Relaxed structures from a DFT study of the Al adatom on Al/Lu-terminated L12 Al3Lu(111)

They can include metastable forms and reference structures, such as a clean host or a free molecule. Learned potentials proposed many of the starting structures, and made any amorphous part.

The clean face (15 Al and 5 Lu atoms), relaxed in r2SCAN with the first 8 atoms held:
20
Lattice="5.883 0 0 2.9415 5.0948 0 0 0 25" pbc="T T F"
Lu 2.942 1.698 6.5
Al 5.883 1.698 6.5
Al 4.412 4.246 6.5
Al 7.354 4.246 6.5
Lu 0 0 8.902
Al 2.942 0 8.902
Al 1.471 2.547 8.902
Al 4.412 2.547 8.902
Al 1.467 0.847 11.323
Al 4.416 0.847 11.323
Al 2.942 3.401 11.323
Lu 5.883 3.397 11.327
Lu 2.942 1.698 13.729
Al 5.883 1.726 13.765
Al 4.436 4.232 13.765
Al 7.33 4.232 13.765
Lu 0 0 16.129
Al 4.463 2.577 16.235
Al 7.303 2.577 16.235
Al 5.883 5.036 16.235

A slab (45 Al and 15 Lu atoms), relaxed in r2SCAN with the first 24 atoms held:
60
Lattice="8.8245 5.0948 0 -8.8245 5.0948 0 0 0 25" pbc="T T F"
Lu -2.941 1.698 6.5
Al 0 1.698 6.5
Lu 2.942 1.698 6.5
Al -7.354 4.246 6.5
Al -4.412 4.246 6.5
Al -1.471 4.246 6.5
Al 1.471 4.246 6.5
Al 4.412 4.246 6.5
Al 7.354 4.246 6.5
Al -2.941 6.793 6.5
Lu 0 6.793 6.5
Al 2.942 6.793 6.5
Lu 0 0 8.902
Al -4.412 2.547 8.902
Al -1.471 2.547 8.902
Al 1.471 2.547 8.902
Al 4.412 2.547 8.902
Al -5.883 5.095 8.902
Lu -2.942 5.095 8.902
Al 0 5.095 8.902
Lu 2.942 5.095 8.902
Al 5.883 5.095 8.902
Al -1.471 7.642 8.902
Al 1.471 7.642 8.902
Al -1.468 0.847 11.317
Al 1.468 0.848 11.317
Lu -5.883 3.397 11.324
Al -2.942 3.4 11.317
Lu 0 3.397 11.324
Al 2.942 3.4 11.317
Lu 5.883 3.397 11.324
Al -4.409 5.942 11.317
Al -1.474 5.942 11.317
Al 1.474 5.942 11.317
Al 4.409 5.942 11.317
Al 0 8.495 11.317
Lu -2.941 1.698 13.72
Lu 2.942 1.698 13.72
Lu 0 6.793 13.72
Al 0 1.724 13.757
Al -7.331 4.233 13.757
Al -4.435 4.233 13.757
Al -1.448 4.233 13.757
Al 1.448 4.233 13.757
Al 4.435 4.233 13.757
Al 7.331 4.233 13.757
Al -2.941 6.819 13.757
Al 2.942 6.819 13.757
Lu 0 0 16.124
Lu -2.942 5.095 16.124
Lu 2.942 5.095 16.124
Al -4.462 2.576 16.222
Al -1.421 2.576 16.222
Al 1.421 2.576 16.222
Al 4.462 2.576 16.222
Al -5.883 5.037 16.222
Al 0 5.037 16.222
Al 5.883 5.037 16.222
Al -1.521 7.671 16.222
Al 1.521 7.671 16.222

A slab (46 Al and 15 Lu atoms), relaxed in r2SCAN with the first 24 atoms held:
61
Lattice="8.8245 5.0948 0 -8.8245 5.0948 0 0 0 25" pbc="T T F"
Lu -2.941 1.698 6.5
Al 0 1.698 6.5
Lu 2.942 1.698 6.5
Al -7.354 4.246 6.5
Al -4.412 4.246 6.5
Al -1.471 4.246 6.5
Al 1.471 4.246 6.5
Al 4.412 4.246 6.5
Al 7.354 4.246 6.5
Al -2.941 6.793 6.5
Lu 0 6.793 6.5
Al 2.942 6.793 6.5
Lu 0 0 8.902
Al -4.412 2.547 8.902
Al -1.471 2.547 8.902
Al 1.471 2.547 8.902
Al 4.412 2.547 8.902
Al -5.883 5.095 8.902
Lu -2.942 5.095 8.902
Al 0 5.095 8.902
Lu 2.942 5.095 8.902
Al 5.883 5.095 8.902
Al -1.471 7.642 8.902
Al 1.471 7.642 8.902
Al -1.457 0.847 11.303
Al 1.49 0.86 11.335
Al -2.946 3.41 11.303
Lu -0.01 3.402 11.33
Al 2.942 3.375 11.335
Lu 5.892 3.402 11.33
Al -1.485 5.942 11.303
Al 1.48 5.933 11.303
Al 4.403 5.933 11.303
Al -4.431 5.955 11.336
Al 0.005 8.505 11.303
Lu 2.941 8.481 11.33
Lu -2.942 1.699 13.64
Lu 0 6.793 13.64
Al -0.019 1.707 13.742
Al -4.411 4.226 13.742
Al 1.454 4.257 13.742
Al 4.428 4.258 13.742
Al -2.923 6.802 13.742
Al 1.469 9.321 13.742
Al -1.471 4.246 13.797
Al 7.353 4.245 13.798
Al 2.941 6.794 13.798
Lu 2.941 1.699 13.854
Al 1.058 2.786 16.099
Al 4.825 2.786 16.098
Al -5.883 4.619 16.098
Lu 0.108 0.062 16.203
Al -1.58 2.58 16.23
Lu 2.941 4.97 16.203
Lu -3.049 5.157 16.203
Al -0.082 5.173 16.23
Al 5.965 5.173 16.23
Al 1.444 7.532 16.23
Al 4.438 7.532 16.23
Al -1.362 7.675 16.231
Al 2.942 1.698 17.414

A slab (46 Al and 15 Lu atoms), relaxed in r2SCAN with the first 24 atoms held:
61
Lattice="8.8245 5.0948 0 -8.8245 5.0948 0 0 0 25" pbc="T T F"
Lu -2.941 1.698 6.5
Al 0 1.698 6.5
Lu 2.942 1.698 6.5
Al -7.354 4.246 6.5
Al -4.412 4.246 6.5
Al -1.471 4.246 6.5
Al 1.471 4.246 6.5
Al 4.412 4.246 6.5
Al 7.354 4.246 6.5
Al -2.941 6.793 6.5
Lu 0 6.793 6.5
Al 2.942 6.793 6.5
Lu 0 0 8.902
Al -4.412 2.547 8.902
Al -1.471 2.547 8.902
Al 1.471 2.547 8.902
Al 4.412 2.547 8.902
Al -5.883 5.095 8.902
Lu -2.942 5.095 8.902
Al 0 5.095 8.902
Lu 2.942 5.095 8.902
Al 5.883 5.095 8.902
Al -1.471 7.642 8.902
Al 1.471 7.642 8.902
Al -1.465 0.848 11.316
Al 1.465 0.846 11.321
Lu -5.883 3.396 11.316
Al -2.942 3.404 11.321
Lu 0 3.396 11.316
Al 2.94 3.402 11.316
Lu 5.883 3.397 11.332
Al -4.408 5.939 11.316
Al -1.475 5.939 11.316
Al 1.477 5.94 11.32
Al 4.406 5.942 11.316
Al 0.002 8.497 11.316
Lu -2.942 1.701 13.706
Lu 2.939 1.696 13.706
Al 4.397 4.254 13.734
Al 7.369 4.254 13.734
Al -2.941 6.776 13.734
Lu 0.003 6.791 13.705
Al 0.001 1.728 13.763
Al -7.327 4.232 13.763
Al -4.437 4.229 13.763
Al -1.446 4.23 13.763
Al 1.444 4.231 13.763
Al 2.94 6.823 13.763
Al 4.361 2.518 16.134
Al 5.882 5.155 16.135
Al -1.416 7.61 16.132
Al -4.461 2.599 16.202
Al -1.422 2.599 16.202
Al 1.401 2.563 16.202
Al -5.904 5.027 16.202
Al 0.02 5.025 16.201
Lu -2.942 5.129 16.178
Lu 2.97 5.078 16.176
Lu 8.795 5.077 16.177
Al 1.541 7.659 16.201
Al -2.934 8.488 18.08
